Relaxed surfaces of Se3Y3Bi8Sc6CaK3Ni6 (P3m1)

Miller indices refer to the conventional cell with roughly a = 4.3 Å, c = 47.8 Å. A slab's termination, or an adsorbate's site, needn't be the most stable one. Unless it was free, the lattice is the bulk crystal's, which may come from another functional.

A (0001) slab (8 Bi, 1 Ca, 3 K, 6 Ni, 6 Sc, 3 Se and 3 Y atoms), relaxed in r2SCAN+rVV10 with the first 25 atoms held:
30
Lattice="4.3639 0 0 -2.182 3.7793 0 0 0 58.9537" pbc="T T F"
Se 0 0 14.039
Y 0 2.52 15.489
Bi 2.182 1.26 17.451
Ni 0 2.52 18.344
Sc 0 0 19.251
Bi 0 2.52 21.03
Ni 0 0 21.922
Sc 2.182 1.26 22.822
Bi 0 0 24.606
Ni 2.182 1.26 25.499
Sc 0 2.52 26.398
Bi 2.182 1.26 28.182
Ni 0 2.52 29.076
Sc 0 0 29.975
Bi 0 2.52 31.757
Ni 0 0 32.653
Sc 2.182 1.26 33.552
Bi 0 0 35.338
Ni 2.182 1.26 36.183
Sc 0 2.52 37.194
Bi 2.182 1.26 38.851
Y 0 0 40.693
Bi 0 2.52 42.532
Y 2.182 1.26 44.36
Se 0 0 45.921
K 0 2.52 7.929
K 2.182 1.26 11.914
Ca 0 2.52 47.778
Se 2.182 1.26 49.226
K 0 0 51.122

A (0001) slab (8 Bi, 1 Ca, 3 K, 6 Ni, 6 Sc, 3 Se and 3 Y atoms), relaxed in r2SCAN+rVV10 with the first 25 atoms held:
30
Lattice="4.3639 0 0 -2.182 3.7793 0 0 0 59.1745" pbc="T T F"
Bi 2.182 1.26 13.325
Ni 0 2.52 14.218
Sc 0 0 15.126
Bi 0 2.52 16.905
Ni 0 0 17.796
Sc 2.182 1.26 18.697
Bi 0 0 20.481
Ni 2.182 1.26 21.374
Sc 0 2.52 22.273
Bi 2.182 1.26 24.056
Ni 0 2.52 24.95
Sc 0 0 25.85
Bi 0 2.52 27.632
Ni 0 0 28.527
Sc 2.182 1.26 29.426
Bi 0 0 31.213
Ni 2.182 1.26 32.057
Sc 0 2.52 33.069
Bi 2.182 1.26 34.726
Y 0 0 36.568
Bi 0 2.52 38.407
Y 2.182 1.26 40.235
Se 0 0 41.796
Ca 0 2.52 43.689
Se 2.182 1.26 45.101
K 2.182 1.26 7.8
Se 0 0 9.899
Y 0 2.52 11.366
K 0 0 47.044
K 0 2.52 51.183

A (11-22) slab (40 Bi, 5 Ca, 15 K, 30 Ni, 30 Sc, 15 Se and 15 Y atoms), relaxed in r2SCAN+rVV10 with the first 62 atoms held:
150
Lattice="7.5586 0 0 0 47.939 0 0 0 27.8263" pbc="T T F"
Bi 2.52 16.846 11.76
Ni 0 17.738 11.842
K 6.299 40.709 11.75
Sc 5.039 18.633 11.923
Bi 0 20.412 12.086
K 1.26 44.817 12.126
Ni 5.039 21.253 12.163
Sc 2.52 22.261 12.255
Se 3.779 46.942 12.32
Bi 5.039 23.911 12.406
Y 6.299 0.447 12.452
Bi 1.26 2.401 12.631
Y 0 25.745 12.574
Ni 6.299 3.29 12.712
Bi 2.52 27.576 12.741
Sc 3.779 4.193 12.795
Y 5.039 29.397 12.907
Bi 6.299 5.965 12.956
Ni 3.779 6.853 13.038
Se 0 30.951 13.049
Sc 1.26 7.75 13.12
Ca 2.52 32.837 13.222
Bi 3.779 9.526 13.282
Ni 1.26 10.415 13.363
Sc 6.299 11.311 13.445
Se 5.039 34.243 13.35
K 0 36.182 13.528
Bi 1.26 13.087 13.607
Ni 6.299 13.977 13.689
Sc 3.779 14.873 13.771
Bi 6.299 16.648 13.933
K 2.52 40.51 13.923
Ni 3.779 17.539 14.014
Sc 1.26 18.435 14.096
Bi 3.779 20.213 14.259
Ni 1.26 21.054 14.336
K 5.039 44.618 14.299
Sc 6.299 22.062 14.428
Se 0 46.743 14.493
Y 2.52 0.248 14.625
Bi 1.26 23.712 14.579
Y 3.779 25.547 14.746
Bi 5.039 2.202 14.804
Ni 2.52 3.091 14.885
Bi 6.299 27.378 14.914
Sc 0 3.995 14.967
Bi 2.52 5.767 15.129
Y 1.26 29.198 15.08
Ni 0 6.654 15.211
Se 3.779 30.753 15.222
Sc 5.039 7.551 15.292
Ca 6.299 32.638 15.395
Bi 0 9.327 15.455
Ni 5.039 10.217 15.536
Se 1.26 34.044 15.523
Sc 2.52 11.112 15.618
K 3.779 35.983 15.7
Bi 5.039 12.888 15.78
Ni 2.52 13.778 15.862
Sc 0 14.674 15.944
Bi 2.52 16.449 16.106
K 6.299 40.312 16.096
K 1.516 46.072 7.242
Se 4.147 47.523 8.006
Bi 1.369 2.944 8.072
Bi 6.394 6.513 8.377
Y 6.439 1.053 8.461
Ni 6.373 3.824 8.572
Sc 3.892 4.704 8.567
Bi 3.878 10.031 8.712
Ni 3.844 7.314 8.88
Sc 1.369 8.232 8.901
Bi 1.364 13.581 9.036
K 2.374 41.283 9.137
Ni 1.33 10.86 9.205
Sc 6.41 11.78 9.227
Bi 6.407 17.137 9.367
Ni 6.375 14.411 9.529
Sc 3.9 15.335 9.547
Bi 3.908 20.691 9.712
K 5.121 45.112 9.848
Ni 3.877 17.979 9.86
Sc 1.381 18.891 9.868
Bi 1.316 24.156 9.974
Y 2.603 0.683 10.166
Ni 1.37 21.494 10.183
Sc 6.448 22.443 10.239
Se 0.124 47.14 10.156
Bi 6.35 27.857 10.37
Bi 5.024 2.673 10.523
Ni 2.537 3.518 10.522
Sc 0.011 4.417 10.588
Y 3.84 25.965 10.557
Bi 2.501 6.163 10.807
Ni 0.027 7.087 10.856
Sc 5.031 7.955 10.901
Y 1.281 29.612 11.016
K 3.513 36.06 11.028
Bi 7.536 9.716 11.132
Se 3.686 31.123 11.091
Se 1 34.253 11.108
Ni 5.063 10.641 11.178
Sc 2.509 11.513 11.223
Ca 6.222 32.81 11.317
Bi 5.018 13.272 11.456
Ni 2.548 14.205 11.502
Sc 7.555 15.072 11.547
Ni 0.036 17.356 16.204
Sc 5.042 18.219 16.319
Bi 0.001 19.985 16.388
Ni 5.076 20.863 16.513
Y 6.388 0.244 16.556
Sc 2.521 21.851 16.642
Se 4.051 46.695 16.566
Bi 5.031 23.507 16.789
Ni 6.374 3.038 16.882
K 1.545 44.842 16.901
Sc 3.886 3.899 17.034
Bi 2.478 27.107 17.041
Y 7.525 25.312 17.092
Bi 1.354 2.074 17.173
Ni 3.861 6.551 17.203
Se 7.449 30.547 17.212
Y 4.977 28.9 17.265
Sc 1.373 7.446 17.357
Bi 6.395 5.652 17.539
Ni 1.35 10.102 17.529
Ca 2.382 32.387 17.601
Sc 6.415 11.001 17.68
Se 4.866 33.895 17.783
Bi 3.885 9.188 17.853
Ni 6.393 13.655 17.854
Sc 3.895 14.553 18.007
K 7.53 35.607 18.092
Bi 1.368 12.741 18.177
Ni 3.874 17.199 18.196
Sc 1.374 18.109 18.345
Bi 6.416 16.286 18.513
Ni 1.358 20.706 18.498
Sc 6.448 21.63 18.615
K 2.572 39.845 18.621
Bi 3.907 19.846 18.825
Y 3.794 25.182 18.968
Y 1.189 28.88 19.053
Bi 1.313 23.27 19.247
Se 3.598 30.321 19.332
Ca 6.081 31.933 19.334
Bi 6.299 27.05 19.535
Se 0.858 33.202 20.012
K 3.46 34.718 20.61

A (11-21) slab (40 Bi, 5 Ca, 15 K, 30 Ni, 30 Sc, 15 Se and 15 Y atoms), relaxed in r2SCAN+rVV10 with the first 54 atoms held:
150
Lattice="7.5586 0 0 3.7793 47.7898 0 0 0 26.372" pbc="T T F"
Bi 5.039 13.925 11.243
Ni 2.52 14.818 11.284
Sc 7.559 15.716 11.325
Bi 2.52 17.497 11.406
Ni 7.559 18.391 11.447
Sc 5.039 19.289 11.488
Bi 7.559 21.074 11.57
Ni 5.039 21.917 11.608
Sc 2.52 22.928 11.654
Bi 5.039 24.583 11.73
Y 7.559 26.423 11.814
Bi 2.52 28.26 11.898
Y 5.039 30.086 11.982
Se 7.559 31.646 12.053
Ca 10.078 33.537 12.139
Se 5.039 34.947 12.204
K 7.559 36.893 12.293
K 10.078 41.234 12.491
K 5.039 45.356 12.68
Y 6.299 1.145 12.843
Se 7.559 47.487 12.777
Bi 1.26 3.105 12.933
Ni 6.299 3.997 12.974
Sc 3.779 4.904 13.015
Bi 6.299 6.681 13.096
Ni 3.779 7.572 13.137
Sc 1.26 8.471 13.178
Bi 3.779 10.253 13.259
Ni 1.26 11.145 13.3
Sc 6.299 12.043 13.341
Bi 1.26 13.825 13.423
Ni 6.299 14.718 13.463
Sc 3.779 15.617 13.505
Bi 6.299 17.397 13.586
Ni 3.779 18.292 13.627
Sc 8.818 19.19 13.668
Bi 3.779 20.974 13.749
Ni 8.818 21.818 13.788
Sc 6.299 22.828 13.834
Bi 8.818 24.484 13.91
Y 3.779 26.324 13.994
Bi 6.299 28.16 14.078
Y 8.818 29.987 14.161
Se 3.779 31.546 14.233
Ca 6.299 33.438 14.319
Se 8.818 34.848 14.384
K 3.779 36.793 14.472
K 6.299 41.135 14.671
K 8.818 45.256 14.859
Y 2.52 1.046 15.023
Se 3.779 47.387 14.957
Bi 5.039 3.006 15.112
Ni 2.52 3.898 15.153
Sc 7.559 4.804 15.195
K 7.411 37 7.686
K 10.114 41.525 7.675
Se 5.078 34.967 7.762
K 5.351 46.151 7.845
Ca 2.817 33.598 8.17
Se 4.13 0.075 8.447
Bi 1.367 3.441 8.362
Bi 6.394 7.016 8.499
Bi 3.882 10.55 8.67
Y 6.438 1.552 8.82
Ni 6.372 4.337 8.816
Sc 3.889 5.217 8.772
Bi 1.366 14.116 8.841
Sc 1.37 8.761 8.941
Ni 3.846 7.844 8.964
Bi 6.408 17.676 9.009
Ni 1.335 11.401 9.124
Sc 6.419 12.322 9.1
Bi 3.897 21.241 9.185
Ni 6.391 14.976 9.293
Sc 3.898 15.885 9.268
Bi 8.832 24.714 9.281
Sc 8.932 19.449 9.423
Ni 3.875 18.539 9.457
Bi 6.239 28.414 9.487
Ni 8.92 22.066 9.617
Sc 6.423 22.997 9.626
Y 3.778 26.497 9.789
Se 8.713 35.003 9.874
Se 3.557 31.673 10.023
Ca 6.157 33.608 10.028
K 3.78 36.989 9.986
Y 8.677 30.093 10.105
K 6.311 41.39 10.053
K 8.908 45.537 10.397
Y 2.6 1.273 10.54
Se 3.904 47.585 10.609
Bi 5.026 3.274 10.813
Ni 2.54 4.127 10.779
Sc 7.569 5.025 10.799
Bi 2.502 6.782 10.94
Ni 7.586 7.707 10.946
Sc 5.032 8.577 10.953
Bi 7.54 10.347 11.1
Ni 5.069 11.276 11.105
Sc 2.517 12.143 11.114
Bi 2.497 6.566 15.25
Ni 7.584 7.496 15.325
Sc 5.025 8.361 15.405
Bi 7.532 10.139 15.414
Ni 5.059 11.062 15.496
Sc 2.502 11.929 15.57
Bi 5.01 13.705 15.576
Ni 2.539 14.631 15.659
Sc 7.54 15.496 15.736
Bi 2.493 17.272 15.739
Ni 7.58 18.195 15.823
Sc 5.026 19.062 15.895
Bi 7.548 20.831 15.882
Ni 5.067 21.716 15.97
Sc 2.512 22.706 16.058
Bi 5.027 24.368 16.117
Bi 2.497 27.995 16.209
Se 7.484 31.477 16.222
Y 7.519 26.194 16.342
Ca 2.717 33.222 16.31
Y 4.963 29.92 16.497
Se 4.984 34.792 16.491
Y 6.385 1.131 16.951
K 7.544 36.328 16.984
Se 7.835 47.425 17.029
Ni 6.374 3.934 17.15
Sc 3.879 4.8 17.258
Ni 3.84 7.442 17.313
K 10.117 41.291 17.273
Sc 1.361 8.355 17.418
Bi 1.352 2.982 17.487
Ni 1.325 11.004 17.48
K 5.296 45.699 17.541
Sc 6.402 11.918 17.583
Ni 6.366 14.565 17.643
Bi 6.39 6.57 17.691
Sc 3.882 15.481 17.747
Ni 3.852 18.125 17.803
Bi 3.872 10.114 17.853
Sc 8.922 19.036 17.918
Bi 1.355 13.677 18.017
Ni 8.903 21.636 17.956
Sc 6.429 22.569 18.034
Y 8.612 29.834 18.09
Bi 6.396 17.237 18.182
Y 3.751 26.12 18.214
Bi 3.892 20.797 18.322
Se 3.337 31.285 18.356
Bi 8.846 24.23 18.585
Bi 6.218 27.961 18.682

A (01-16) slab (24 Bi, 3 Ca, 9 K, 18 Ni, 18 Sc, 9 Se and 9 Y atoms), relaxed in r2SCAN+rVV10 with the first 33 atoms held:
90
Lattice="4.3639 0 0 0 52.8516 0 0 0 25.7602" pbc="T T F"
Bi 2.182 24.1 11.119
Sc 2.182 6.326 11.194
K 2.182 41.647 11.153
Ni 2.182 17.362 11.53
Sc 0 26.317 11.461
Bi 0 8.474 11.568
Sc 2.182 10.633 11.938
Bi 2.182 28.354 11.888
Y 0 30.559 12.235
Bi 0 12.784 12.31
Ni 2.182 21.674 12.271
Bi 2.182 32.76 12.585
Ni 0 6.047 12.721
Sc 2.182 14.944 12.679
Y 0 34.952 12.938
Ni 2.182 25.944 13.033
Bi 0 17.095 13.052
K 0 52.002 13.208
Se 2.182 1.618 13.43
Sc 2.182 19.256 13.42
Se 2.182 36.902 13.406
Ni 0 10.36 13.462
Ca 0 39.153 13.732
Bi 0 21.406 13.794
K 2.182 47.735 13.84
Y 0 3.468 13.946
Bi 2.182 5.781 14.242
Ni 0 14.672 14.203
Sc 2.182 23.567 14.162
Se 2.182 40.969 14.264
Bi 0 25.721 14.533
Sc 0 7.947 14.608
K 0 43.268 14.566
Sc 0 4.88 8.045
Bi 2.182 6.925 8.053
Sc 2.182 24.657 8.252
Bi 0 26.695 8.261
Ni 0 15.626 8.373
Sc 0 9.004 8.622
Bi 2.182 11.156 8.776
Y 2.182 28.869 8.905
Bi 0 31.156 8.968
Ni 0 20.011 9.055
Ni 2.182 4.448 9.315
Sc 0 13.199 9.302
K 2.182 50.742 9.396
Bi 2.182 15.444 9.566
Ni 0 24.309 9.595
Y 2.182 33.266 9.672
Se 0 0.126 10.018
Sc 0 17.624 10.035
Se 0 35.295 10.041
Ni 2.182 8.759 10.071
K 0 46.196 10.126
Bi 2.182 19.794 10.295
Y 2.182 1.883 10.496
Ca 2.182 37.484 10.529
Sc 0 21.968 10.693
Ni 2.182 13.042 10.798
Se 0 39.283 10.794
Bi 0 4.167 10.875
Ni 0 19.035 14.938
Sc 2.182 27.996 14.943
Bi 2.182 9.997 15.035
Sc 0 12.222 15.294
Bi 0 30.018 15.426
Y 2.182 32.203 15.567
Ni 0 23.306 15.663
Bi 2.182 14.414 15.844
Sc 0 16.66 16.036
Ni 2.182 7.596 16.139
Bi 0 34.33 16.161
Y 2.182 36.53 16.163
Ni 0 27.515 16.44
Ni 2.182 11.994 16.579
Bi 2.182 18.911 16.601
K 2.182 0.899 16.671
Se 0 38.341 16.671
Se 0 3.237 16.824
Sc 0 21.001 16.786
Ca 2.182 40.62 17.06
Y 2.182 5.106 17.243
Ni 2.182 16.481 17.303
Bi 2.182 23.075 17.295
K 0 49.324 17.536
Bi 0 7.387 17.633
Sc 0 25.228 17.554
Se 0 42.339 17.735
Bi 2.182 27.293 17.922
K 2.182 44.383 18.524

A (01-16) slab (24 Bi, 3 Ca, 9 K, 18 Ni, 18 Sc, 9 Se and 9 Y atoms), relaxed in r2SCAN+rVV10 with the first 32 atoms held:
90
Lattice="4.3639 0 0 0 52.8516 0 0 0 25.5343" pbc="T T F"
Sc 2.182 3.083 10.927
Sc 0 23.074 11.194
Bi 0 5.231 11.301
Ni 2.182 14.119 11.263
Bi 2.182 25.111 11.621
Sc 2.182 7.39 11.671
Bi 0 9.541 12.043
Ni 2.182 18.431 12.004
Y 0 27.316 11.968
Bi 2.182 29.517 12.318
Sc 2.182 11.701 12.412
Ni 0 2.804 12.454
Y 0 31.709 12.671
Bi 0 13.852 12.785
Ni 2.182 22.701 12.766
K 0 48.759 12.941
Se 2.182 33.659 13.139
Ni 0 7.117 13.195
Sc 2.182 16.013 13.153
Se 2.182 51.226 13.163
Bi 0 18.163 13.527
Ca 0 35.91 13.465
K 2.182 44.492 13.573
Y 0 0.225 13.679
Ni 0 11.429 13.936
Sc 2.182 20.324 13.895
Bi 2.182 2.538 13.975
Se 2.182 37.726 13.997
Sc 0 4.705 14.341
Bi 0 22.478 14.266
K 0 40.025 14.299
Sc 2.182 24.696 14.608
Bi 2.182 3.644 7.856
Sc 2.182 21.377 8.032
Bi 0 23.421 8.002
Ni 0 12.386 8.108
Sc 0 5.786 8.333
Bi 2.182 7.923 8.527
Y 2.182 25.597 8.635
Bi 0 27.882 8.694
Ni 0 16.773 8.787
Sc 0 9.952 9.035
K 2.182 47.535 9.143
Ni 2.182 1.412 9.221
Bi 2.182 12.2 9.305
Ni 0 21.055 9.37
Y 2.182 29.986 9.398
Ni 2.182 5.517 9.811
Sc 0 14.379 9.77
Se 0 32.01 9.762
Se 0 49.774 9.773
K 0 42.914 9.87
Bi 2.182 16.55 10.029
Ca 2.182 34.161 10.247
Sc 0 18.719 10.431
Y 2.182 51.51 10.377
Bi 0 0.93 10.484
Ni 2.182 9.798 10.536
Se 0 35.956 10.509
K 2.182 38.251 10.775
Bi 2.182 20.849 10.914
Bi 2.182 6.827 14.635
Ni 0 15.784 14.675
Sc 0 8.986 15.131
Bi 0 26.745 15.135
Y 2.182 28.936 15.295
Ni 0 20.06 15.394
Bi 2.182 11.093 15.577
Sc 0 13.374 15.756
Ni 2.182 4.462 15.874
Bi 0 31.068 15.89
Y 2.182 33.272 15.894
Ni 0 24.261 16.157
Bi 2.182 15.629 16.338
Se 0 35.086 16.4
Ni 2.182 8.604 16.483
Sc 0 17.734 16.514
K 2.182 50.53 16.455
Se 0 0.097 16.611
Ca 2.182 37.369 16.792
Y 2.182 1.934 16.933
Ni 2.182 13.184 17.013
Bi 2.182 19.811 17.023
K 0 46.169 17.235
Sc 0 21.969 17.283
Se 0 39.088 17.466
Bi 0 4.257 17.552
Sc 2.182 6.378 17.554
Bi 2.182 24.038 17.623
K 2.182 41.145 18.229

A (11-21) slab (40 Bi, 5 Ca, 15 K, 30 Ni, 30 Sc, 15 Se and 15 Y atoms), relaxed in r2SCAN+rVV10 with the first 54 atoms held:
150
Lattice="7.5586 0 0 3.7793 47.7898 0 0 0 26.26" pbc="T T F"
Sc 5.039 19.289 11.136
Bi 7.559 21.074 11.218
Ni 5.039 21.917 11.256
Sc 2.52 22.928 11.303
Bi 5.039 24.583 11.378
Y 7.559 26.423 11.462
Bi 2.52 28.26 11.546
Y 5.039 30.086 11.63
Se 7.559 31.646 11.701
Ca 10.078 33.537 11.788
Se 5.039 34.947 11.852
K 7.559 36.893 11.941
K 10.078 41.234 12.139
K 5.039 45.356 12.328
Se 7.559 47.487 12.425
Y 6.299 1.145 12.491
Bi 1.26 3.105 12.581
Ni 6.299 3.997 12.622
Sc 3.779 4.904 12.663
Bi 6.299 6.681 12.744
Ni 3.779 7.572 12.785
Sc 1.26 8.471 12.826
Bi 3.779 10.253 12.908
Ni 1.26 11.145 12.948
Sc 6.299 12.043 12.989
Bi 1.26 13.825 13.071
Ni 6.299 14.718 13.112
Sc 3.779 15.617 13.153
Bi 6.299 17.397 13.234
Ni 3.779 18.292 13.275
Sc 8.818 19.19 13.316
Bi 3.779 20.974 13.398
Ni 8.818 21.818 13.436
Sc 6.299 22.828 13.482
Bi 8.818 24.484 13.558
Y 3.779 26.324 13.642
Bi 6.299 28.16 13.726
Y 8.818 29.987 13.81
Se 3.779 31.546 13.881
Ca 6.299 33.438 13.967
Se 8.818 34.848 14.032
K 3.779 36.793 14.121
K 6.299 41.135 14.319
K 8.818 45.256 14.507
Se 3.779 47.387 14.605
Y 2.52 1.046 14.671
Bi 5.039 3.006 14.761
Ni 2.52 3.898 14.801
Sc 7.559 4.804 14.843
Bi 2.52 6.582 14.924
Ni 7.559 7.472 14.965
Sc 5.039 8.371 15.006
Bi 7.559 10.153 15.087
Ni 5.039 11.046 15.128
K 10.053 42.062 7.247
K 5.371 46.16 7.447
Bi 1.367 3.443 8.009
Se 4.132 0.09 8.093
Bi 6.392 7.017 8.147
Bi 3.876 10.549 8.32
Sc 3.889 5.218 8.422
Y 6.443 1.552 8.469
Ni 6.372 4.338 8.464
Bi 1.361 14.111 8.484
Ni 3.843 7.843 8.612
Sc 1.367 8.76 8.59
Bi 6.404 17.68 8.657
Ni 1.328 11.4 8.775
Sc 6.408 12.32 8.755
Bi 3.91 21.241 8.836
Ni 6.372 14.964 8.94
Sc 3.893 15.89 8.921
Bi 8.875 24.719 8.937
Ni 3.87 18.533 9.121
Sc 8.946 19.451 9.073
Bi 6.35 28.433 9.165
Ni 8.931 22.07 9.268
Sc 6.449 23.018 9.281
Y 3.84 26.551 9.438
K 3.52 36.647 9.441
Se 8.556 34.864 9.613
Y 8.84 30.214 9.731
Se 3.685 31.73 9.737
K 6.244 41.412 9.683
Ca 6.224 33.422 9.888
K 8.893 45.561 10.05
Y 2.599 1.274 10.186
Se 3.905 47.582 10.257
Ni 2.54 4.127 10.427
Sc 7.568 5.024 10.448
Bi 5.026 3.274 10.461
Bi 2.5 6.781 10.589
Ni 7.585 7.706 10.595
Sc 5.029 8.574 10.601
Bi 7.535 10.345 10.752
Ni 5.062 11.27 10.755
Sc 2.506 12.141 10.762
Bi 5.014 13.911 10.913
Ni 2.542 14.841 10.919
Sc 7.546 15.714 10.923
Bi 2.5 17.482 11.078
Ni 7.59 18.423 11.085
Sc 2.508 11.935 15.222
Bi 5.013 13.702 15.225
Ni 2.541 14.633 15.309
Sc 7.542 15.498 15.382
Bi 2.495 17.274 15.39
Ni 7.581 18.198 15.473
Sc 5.028 19.067 15.544
Bi 7.553 20.836 15.533
Ni 5.073 21.722 15.62
Sc 2.517 22.714 15.705
Bi 5.029 24.376 15.776
Bi 2.477 27.986 15.863
Se 7.449 31.431 15.876
Y 7.523 26.194 15.996
Y 4.977 29.786 16.005
Ca 9.943 33.287 16.182
Se 4.867 34.81 16.302
K 7.543 36.528 16.527
Y 6.385 1.132 16.6
Se 7.835 47.421 16.682
Ni 6.374 3.933 16.8
Sc 3.886 4.801 16.912
K 10.117 41.006 16.888
Ni 3.86 7.455 16.961
Bi 1.354 2.982 17.136
Sc 1.368 8.353 17.075
Ni 1.337 11.011 17.145
K 5.292 45.678 17.129
Sc 6.399 11.922 17.234
Bi 6.393 6.575 17.336
Ni 6.366 14.566 17.291
Sc 3.885 15.483 17.395
Bi 3.883 10.113 17.498
Ni 3.855 18.13 17.453
Sc 8.928 19.044 17.566
Ni 8.912 21.651 17.607
Bi 1.356 13.683 17.67
Sc 6.445 22.581 17.684
Bi 6.399 17.239 17.83
Y 8.747 29.848 17.792
Y 3.792 26.15 17.875
Ca 6.083 32.91 17.929
Bi 3.901 20.804 17.972
Se 3.598 31.304 18.006
Bi 8.869 24.249 18.24
Bi 6.298 28.043 18.357
Se 8.414 34.213 18.555
K 3.473 35.705 19.118

A (10-11) slab (24 Bi, 3 Ca, 9 K, 18 Ni, 18 Sc, 9 Se and 9 Y atoms), relaxed in r2SCAN+rVV10 with the first 52 atoms held:
90
Lattice="4.3639 0 0 2.182 47.8893 0 0 0 30.4773" pbc="T T F"
Bi 2.182 13.598 12.092
Se 2.182 47.289 12.232
Ca 4.364 33.269 12.386
Sc 2.182 18.951 12.516
Sc 4.364 4.596 12.643
Ni 2.182 21.573 12.723
Ni 4.364 7.258 12.854
Bi 2.182 24.234 12.934
K 4.364 40.95 12.994
Bi 4.364 9.934 13.066
Y 2.182 29.726 13.369
Sc 4.364 15.286 13.489
Y 2.182 0.745 13.602
Ni 4.364 17.955 13.701
Ni 2.182 3.591 13.827
Se 2.182 34.577 13.753
Bi 4.364 20.632 13.913
Bi 2.182 6.27 14.039
Y 4.364 25.971 14.335
Sc 2.182 11.621 14.463
K 2.182 44.963 14.575
Ni 2.182 14.29 14.674
Se 4.364 31.182 14.748
Bi 2.182 16.963 14.886
Bi 4.364 2.602 15.013
K 4.364 36.418 15.162
Sc 2.182 22.383 15.315
Sc 4.364 7.956 15.437
Ni 4.364 10.625 15.648
Bi 2.182 27.704 15.736
Bi 4.364 13.299 15.86
Se 4.364 46.99 15.999
Ca 2.182 32.97 16.153
Sc 4.364 18.653 16.283
Sc 2.182 4.297 16.411
Ni 4.364 21.275 16.491
Ni 2.182 6.959 16.621
Bi 4.364 23.936 16.702
Bi 2.182 9.635 16.833
K 2.182 40.652 16.761
Y 4.364 29.427 17.136
Sc 2.182 14.988 17.257
Y 4.364 0.447 17.37
Ni 2.182 17.657 17.468
Se 4.364 34.278 17.52
Ni 4.364 3.293 17.595
Bi 2.182 20.334 17.68
Bi 4.364 5.971 17.807
Y 2.182 25.673 18.103
Sc 4.364 11.322 18.23
K 4.364 44.665 18.343
Ni 4.364 13.991 18.442
Sc 2.182 22.795 8.007
Sc 4.364 19.206 8.765
Ni 4.364 21.783 8.952
Bi 4.364 24.57 8.962
Sc 2.182 15.567 9.751
Ni 2.182 18.2 9.897
Bi 2.182 20.841 10.188
Y 2.182 26.167 10.607
Sc 4.364 11.927 10.74
K 4.364 45.609 10.734
Ni 4.364 14.569 10.877
Bi 4.364 17.237 11.102
Sc 4.364 22.676 11.494
Sc 2.182 8.267 11.724
Bi 4.364 28.12 11.778
Ni 2.182 10.918 11.857
Se 2.182 30.904 18.378
Bi 4.364 16.647 18.582
Bi 2.182 2.371 18.76
K 2.182 36.047 19.125
Sc 2.182 7.664 19.239
Ni 2.182 10.334 19.419
Bi 2.182 12.985 19.564
Bi 4.364 27.263 19.565
Se 2.182 46.68 19.709
Ca 4.364 32.716 19.975
Sc 4.364 3.992 20.241
Ni 4.364 6.667 20.415
Bi 4.364 9.329 20.558
Y 2.182 29.261 20.674
K 4.364 40.403 20.788
Y 2.182 0.218 20.973
Ni 2.182 2.998 21.354
Se 2.182 33.939 21.388
Bi 2.182 5.662 21.543
Se 4.364 30.399 21.938
Bi 4.364 1.96 22.497
K 4.364 33.186 23.487
